Relaxed surfaces of LiVO3 (C2/c)

Miller indices refer to the conventional cell with roughly a = 10.1 Å, b = 8.2 Å, c = 5.8 Å, beta = 110.5°. A slab's termination, or an adsorbate's site, needn't be the most stable one. Unless it was free, the lattice is the bulk crystal's, which may come from another functional.

A (110) slab (8 Li, 24 O and 8 V atoms), relaxed in r2SCAN+rVV10 with the first 18 atoms held:
40
Lattice="5.8178 0 0 1.8611 6.2809 0 0 0 28.5758" pbc="T T F"
O 3.659 3.108 11.627
Li 4.363 4.967 11.662
V 3.499 1.655 12.341
O 2.384 5.557 12.568
Li 1.454 3.856 12.944
O 1.929 1.793 13.191
V 0.59 0.617 13.539
O 5.068 5.266 13.497
O 4.837 1.478 13.554
O 6.798 3.906 15.021
V 5.227 4.767 15.037
O 0.75 0.118 15.079
O 3.889 3.591 15.384
Li 4.363 1.528 15.632
O 5.295 6.108 16.008
V 2.319 3.73 16.235
Li 1.454 0.417 16.914
O 2.159 2.276 16.949
O 3.095 4.416 7.269
V 3.287 3.909 8.751
O 4.911 3.134 8.869
O 1.948 2.697 9.127
Li 2.043 0.737 9.745
O 3.208 5.25 9.776
V 6.226 2.87 9.995
O 6.103 1.4 10.743
Li 7.352 5.804 10.796
O 3.393 0.505 11.144
O 6.345 4.094 11.124
O 2.425 4.879 17.431
O 5.29 1.29 17.452
O 5.533 3.984 17.833
Li 6.144 5.861 17.78
V 5.41 2.514 18.581
O 2.61 0.134 18.8
Li 3.775 4.647 18.831
O 3.87 2.687 19.449
O 0.906 2.25 19.706
V 2.53 1.475 19.825
O 2.723 0.968 21.307

A (110) slab (8 Li, 24 O and 8 V atoms), relaxed in r2SCAN+rVV10 with the first 14 atoms held:
40
Lattice="5.8178 0 0 1.8611 6.2809 0 0 0 27.0468" pbc="T T F"
O 3.889 3.591 11.512
Li 4.363 1.528 11.759
O 5.295 6.108 12.135
V 2.319 3.73 12.362
Li 1.454 0.417 13.041
O 2.159 2.276 13.076
O 5.292 1.399 13.497
O 2.386 4.882 13.55
O 5.52 4.005 13.971
Li 6.224 5.863 14.005
V 5.36 2.551 14.684
O 2.384 0.173 14.912
Li 3.316 4.753 15.288
O 3.79 2.69 15.535
O 3.255 0.59 7.318
O 3.679 3.235 7.662
Li 4.111 5.151 7.867
V 3.363 1.803 8.388
O 2.358 5.695 8.681
O 1.722 2 9.167
Li 1.42 4.049 9.169
V 0.477 0.767 9.64
O 4.684 1.52 9.643
O 5.129 5.168 9.591
O 0.715 0.298 11.188
O 6.804 3.921 11.167
V 5.229 4.759 11.166
V 2.45 1.521 15.881
O 0.875 2.36 15.88
O 6.964 5.983 15.859
O 2.995 4.761 17.404
V 7.202 5.514 17.407
O 2.55 1.113 17.456
Li 6.259 2.232 17.878
O 5.957 4.281 17.88
O 5.321 0.586 18.365
V 4.316 4.478 18.659
Li 3.567 1.13 19.18
O 4 3.046 19.385
O 4.424 5.69 19.729
